Relaxed structures: I41md TaAs(001) on Pm-3m Ti3AlN(110)

6 cells of TaAs(001) on 3 of Ti3AlN(110), with [010] along [1-11]; the film is strained by +3.5% and −2.4% in the plane and −0.3% along its normal. The learned potential PET-MAD placed the film on the substrate, for up to three pairs of terminations. DFT then relaxed up to 6 Å on each side of the interface, with the rest of the substrate held and the rest of the film rigid, and the same atoms of each slab alone.

The interface (12 Al, 24 As, 12 N, 24 Ta and 36 Ti atoms), relaxed in r2SCAN+rVV10:
108
Lattice="4.1096 5.8119 0 -8.2193 5.8119 0 0 0 35.84" pbc="T T F"
Ti -0.005 2.908 7.106
Ti -4.115 8.72 7.106
Ti -0.005 8.72 7.106
N -2.051 2.91 7.284
N 2.058 2.91 7.284
N -2.051 8.722 7.284
Al -0.003 0.004 7.352
Al -4.112 5.816 7.352
Al -0.003 5.816 7.352
Ti -6.168 4.412 8.575
Ti -2.059 4.412 8.575
Ti 2.051 4.412 8.575
Ti -6.169 7.217 8.571
Ti -2.059 7.217 8.571
Ti 2.05 7.217 8.571
Al -4.111 2.907 10.091
Al -0.002 2.907 10.091
N -6.168 5.815 10.093
N -2.059 5.815 10.093
N 2.051 5.815 10.093
Al -4.111 8.719 10.091
Ti -4.115 5.809 10.165
Ti -0.005 5.809 10.165
Ti 4.104 5.809 10.165
Ti -6.165 4.36 11.551
Ti -2.055 4.36 11.551
Ti 2.055 4.36 11.551
Ti -6.163 7.262 11.557
Ti -2.053 7.262 11.557
Ti 2.057 7.262 11.557
Ti -0.012 8.69 12.94
Ti -4.093 8.752 12.938
Al 0.022 0.029 12.999
N -2.054 2.909 13.017
Al -4.109 5.815 12.961
Al -0.017 5.789 12.999
N -6.159 8.722 13.017
N -2.052 8.721 13.043
Ti 0.003 2.909 13.101
Ti 2.225 4.345 14.487
Ti -6.04 4.392 14.475
Ti -2.234 4.374 14.452
Ti -2.182 7.245 14.478
Ti -5.98 7.264 14.458
Ti 1.891 7.295 14.493
Ti 0.042 0.273 15.695
Ti -0.038 5.557 15.694
Al 0.008 2.915 15.822
N -2.119 5.747 15.948
N 2.058 5.818 15.937
N -6.096 5.889 15.949
Al -4.054 3.046 16.027
Al -4.159 8.59 16.027
Ti -4.106 5.819 16.963
Ti -1.876 7.33 17.116
Ti -2.227 10.119 17.116
Ti -1.732 4.235 17.375
Ti -6.48 7.399 17.379
Ti 2.919 4.755 17.47
Ti 1.199 6.882 17.472
Ta -3.839 3.436 18.982
Ta -4.369 8.199 18.982
Ta -0.925 1.454 19.16
Ta 0.938 4.369 19.161
Ta -6.531 5.393 19.349
Ta -1.673 6.242 19.347
As -2.049 8.723 19.974
As -1.428 3.805 20.055
As 3.37 4.802 20.08
As -4.102 5.818 20.068
As 0.753 6.835 20.08
As -6.779 7.831 20.056
Ta -2.389 2.427 22.013
Ta 2.402 3.398 22.013
Ta -5.14 4.362 21.995
Ta -0.342 5.327 21.974
Ta -7.865 6.31 21.974
Ta -3.067 7.275 21.995
As 0.006 2.913 22.97
As -2.739 4.852 22.971
As 2.061 5.819 22.972
As -5.468 6.785 22.971
As -0.683 7.753 22.965
As -3.414 9.696 22.966
Ta -1.363 3.882 24.951
Ta -4.103 5.819 24.951
Ta 0.692 6.788 24.951
Ta -6.843 7.756 24.951
Ta -2.048 8.725 24.951
Ta -4.788 10.662 24.951
As -1.021 1.46 25.901
As -3.761 3.397 25.901
As 1.034 4.366 25.901
As -6.501 5.335 25.901
As -1.706 6.303 25.901
As -4.446 8.241 25.901
Ta 0.006 2.915 27.87
Ta -2.734 4.852 27.87
Ta 2.061 5.821 27.87
Ta -5.474 6.789 27.87
Ta -0.679 7.758 27.87
Ta -3.419 9.695 27.87
As 0.345 0.491 28.848
As -2.395 2.429 28.848
As 2.4 3.397 28.848
As -5.134 4.366 28.848
As -0.34 5.335 28.848
As -3.079 7.272 28.848

The strained slab of I41md TaAs(001) alone (24 As and 24 Ta atoms), relaxed in r2SCAN+rVV10:
48
Lattice="4.1096 5.8119 0 -8.2193 5.8119 0 0 0 22.4" pbc="T T F"
As 1.376 1.956 4.941
As 3.431 4.862 4.942
Ta -0.724 1.262 6.389
Ta 1.332 4.166 6.39
Ta -6.809 5.565 6.41
Ta -4.754 8.469 6.409
Ta -3.76 3.408 6.761
Ta -1.705 6.315 6.761
As -1.207 3.783 7.035
As -4.258 5.94 7.03
As 0.848 6.688 7.035
As -2.203 8.846 7.03
Ta 0.354 0.5 8.95
Ta -2.385 2.436 9.024
Ta 2.409 3.406 8.95
Ta -5.127 4.375 9.024
Ta -0.33 5.342 9.024
Ta -3.072 7.281 9.024
As 0.046 2.897 9.972
As -2.729 4.859 10.023
As 2.1 5.803 9.972
As -5.503 6.82 9.973
As -0.674 7.765 10.023
As -3.448 9.726 9.973
Ta -1.358 3.889 11.995
Ta -4.098 5.827 11.995
Ta 0.697 6.795 11.995
Ta -6.837 7.764 11.995
Ta -2.043 8.733 11.995
Ta -4.782 10.67 11.995
As -1.016 1.468 12.945
As -3.755 3.405 12.945
As 1.039 4.374 12.945
As -6.495 5.342 12.945
As -1.701 6.311 12.945
As -4.44 8.248 12.945
Ta 0.011 2.922 14.914
Ta -2.728 4.86 14.914
Ta 2.066 5.829 14.914
Ta -5.468 6.797 14.914
Ta -0.674 7.766 14.914
Ta -3.413 9.703 14.914
As 0.351 0.499 15.893
As -2.389 2.437 15.893
As 2.405 3.405 15.893
As -5.129 4.374 15.893
As -0.334 5.342 15.893
As -3.074 7.28 15.893

The interface (12 Al, 24 As, 12 N, 24 Ta and 36 Ti atoms), relaxed in r2SCAN+rVV10:
108
Lattice="4.1096 5.8119 0 -8.2193 5.8119 0 0 0 35.84" pbc="T T F"
Ti -2.057 1.506 6.979
Ti -6.167 7.318 6.979
Ti -2.057 7.318 6.979
N -6.167 5.711 7.976
N -2.057 5.711 7.976
N 2.052 5.711 7.976
Ti -4.111 5.665 8.098
Ti -0.002 5.665 8.098
Ti -4.111 11.477 8.098
Al -0.002 2.715 8.193
Al -4.111 8.527 8.193
Al -0.002 8.527 8.193
Ti -2.058 4.175 9.324
Ti 2.052 4.175 9.324
Ti -2.058 9.986 9.324
Ti -6.165 7.102 9.625
Ti -2.055 7.102 9.625
Ti 2.055 7.102 9.625
N -2.059 2.897 10.944
N -6.169 8.709 10.944
N -2.059 8.709 10.944
Ti -0.006 2.845 11.004
Al -4.112 5.737 10.96
Al -0.003 5.737 10.96
Ti -4.115 8.657 11.004
Ti -0.006 8.657 11.004
Al -4.112 11.549 10.96
Ti -2.055 1.453 12.406
Ti -6.164 4.359 12.406
Ti -2.055 4.359 12.406
Ti 2.055 4.359 12.406
Ti -6.164 7.265 12.406
Ti -2.055 7.265 12.406
Ti -4.124 5.754 13.847
Ti -0.015 5.752 13.763
Al -4.115 8.681 13.836
Ti -4.093 11.579 13.772
Al 0.006 2.855 13.898
N -6.152 5.811 13.887
N -2.083 5.765 13.894
N 2.06 5.848 13.881
Al -0.002 8.626 13.872
Ti -2.077 4.139 15.216
Ti 2.023 4.27 15.176
Ti -1.989 9.968 15.152
Ti -6.13 7.268 15.401
Ti -2.12 6.956 15.545
Ti 2.072 7.144 15.529
Al -8 5.969 16.446
Al -0.019 5.625 16.511
Ti -4.171 8.65 16.565
Al -4.384 5.749 16.849
N -2.08 8.462 16.861
N -2.052 2.913 16.994
N 2.183 3.29 17.045
Ti -0.035 8.32 17.295
Ti 0.203 2.91 17.364
Ti 2.283 5.413 17.685
Ti -2.167 4.78 17.759
Ti -2.473 10.135 17.762
Ta -2.683 7.363 18.901
Ta -5.405 9.212 19.194
Ta -1.973 2.467 19.253
Ta 0.1 5.428 19.302
Ta -7.444 6.424 19.282
Ta -4.59 4.502 19.412
As -0.292 7.838 20.122
As 0.421 3.002 20.166
As 2.522 5.861 20.237
As -5.006 6.888 20.172
As -2.975 9.778 20.217
As -2.239 4.951 20.281
Ta -0.555 1.54 22.106
Ta -3.313 3.447 22.113
Ta 1.48 4.421 22.119
Ta -6.034 5.416 22.125
Ta -1.229 6.397 22.132
Ta -3.991 8.318 22.106
As -0.916 3.953 23.101
As -3.639 5.891 23.093
As 1.16 6.858 23.093
As -6.382 7.832 23.094
As -1.596 8.801 23.095
As -4.331 10.739 23.095
Ta 0.466 2.987 25.078
Ta -2.274 4.925 25.078
Ta 2.521 5.893 25.078
Ta -5.014 6.862 25.078
Ta -0.219 7.831 25.078
Ta -2.959 9.768 25.078
As -1.932 2.503 26.028
As -4.671 4.44 26.028
As 0.123 5.409 26.028
As -7.411 6.378 26.028
As -2.617 7.346 26.028
As -5.356 9.284 26.028
Ta -0.905 3.958 27.997
Ta -3.644 5.895 27.997
Ta 1.15 6.864 27.997
Ta -6.384 7.832 27.997
Ta -1.59 8.801 27.997
Ta -4.329 10.738 27.997
As -0.565 1.534 28.975
As -3.305 3.472 28.975
As 1.489 4.44 28.975
As -6.045 5.409 28.975
As -1.25 6.378 28.975
As -3.99 8.315 28.975

The interface (12 Al, 24 As, 12 N, 24 Ta and 36 Ti atoms), relaxed in r2SCAN+rVV10:
108
Lattice="4.1096 5.8119 0 -8.2193 5.8119 0 0 0 35.84" pbc="T T F"
Ti -6.169 4.42 7.075
Ti -2.059 4.42 7.075
Ti 2.05 4.42 7.075
Ti -6.172 7.212 7.07
Ti -2.063 7.212 7.07
Ti 2.047 7.212 7.07
Al -0.006 2.908 8.382
Al -4.116 8.72 8.382
Al -0.006 8.72 8.382
N -6.175 5.818 8.5
Ti -4.119 5.812 8.484
N -2.065 5.818 8.5
Ti -0.009 5.812 8.484
N 2.045 5.818 8.5
Ti 4.1 5.812 8.484
Ti -2.057 1.459 9.918
Ti -2.059 4.357 9.915
Ti 2.051 4.357 9.915
Ti -6.167 7.271 9.918
Ti -2.057 7.271 9.918
Ti -2.059 10.168 9.915
N -2.058 2.906 11.363
Ti -0.004 2.905 11.371
N 2.051 2.906 11.363
Al -4.112 5.812 11.373
Al -0.002 5.812 11.373
Al 4.107 5.812 11.373
Ti -4.113 8.717 11.371
N -2.058 8.718 11.363
Ti -0.004 8.717 11.371
Ti -2.108 10.201 12.742
Ti -2.028 1.488 12.849
Ti -1.963 4.386 12.813
Ti 2.032 4.404 12.808
Ti -6.13 7.312 12.842
Ti -2.115 7.312 12.903
Ti 0.002 0.012 14.183
Al -4.085 2.891 14.188
N -6.155 5.792 14.225
Al 0.011 2.892 14.31
Ti -4.099 5.646 14.252
N -2.044 5.768 14.327
N 2.061 5.83 14.31
Ti 0.018 5.916 14.348
Al -4.14 8.698 14.262
Ti -2.128 10.005 15.548
Ti -6.026 7.155 15.739
Ti -1.879 4.266 15.835
Ti 2.115 4.334 15.779
Ti -2.349 7.066 15.898
Ti 2.129 7.181 15.889
Al -8.032 5.684 16.825
Ti -0.151 8.549 16.843
Al -4.246 5.516 17.038
Al 0.115 5.82 17.044
N 1.944 2.791 17.143
N -2.138 8.638 17.167
Ti -0.081 2.554 17.35
N -2.202 3.067 17.409
Ti -4.193 8.791 17.474
Ta -1.713 9.667 18.941
Ta 1.164 7.762 19.04
Ta -1.219 4.721 19.051
Ta 1.798 2.911 19.226
Ta 3.658 5.772 19.264
Ta -3.766 6.741 19.334
As 1.247 5.296 20.038
As -1.322 7.231 19.991
As -0.622 2.407 20.086
As -3.501 4.29 20.095
As -6.204 6.253 20.061
As -4.053 9.186 20.099
Ta 0.332 3.85 22.005
Ta -2.403 5.784 21.986
Ta 2.386 6.735 21.979
Ta -5.122 7.702 22.015
Ta -0.341 8.654 21.987
Ta -3.084 10.63 22.007
As 0.681 1.423 22.976
As -2.062 3.347 22.963
As 2.736 4.321 22.965
As -4.794 5.278 22.973
As -0.006 6.258 22.974
As -2.734 8.2 22.971
Ta -0.685 2.384 24.949
Ta -3.425 4.322 24.949
Ta 1.369 5.29 24.949
Ta -6.165 6.259 24.949
Ta -1.37 7.228 24.949
Ta -4.11 9.165 24.949
As 1.711 2.869 25.899
As -1.028 4.806 25.899
As 3.766 5.775 25.899
As -3.768 6.743 25.899
As 1.027 7.712 25.899
As -1.713 9.649 25.899
Ta 0.684 1.417 27.869
Ta -2.056 3.355 27.869
Ta 2.739 4.324 27.869
Ta -4.796 5.292 27.869
Ta -0.001 6.261 27.869
Ta -2.741 8.198 27.869
As 0.338 3.837 28.846
As -2.402 5.775 28.846
As 2.393 6.743 28.846
As -5.141 7.712 28.846
As -0.347 8.681 28.846
As -3.087 10.618 28.846
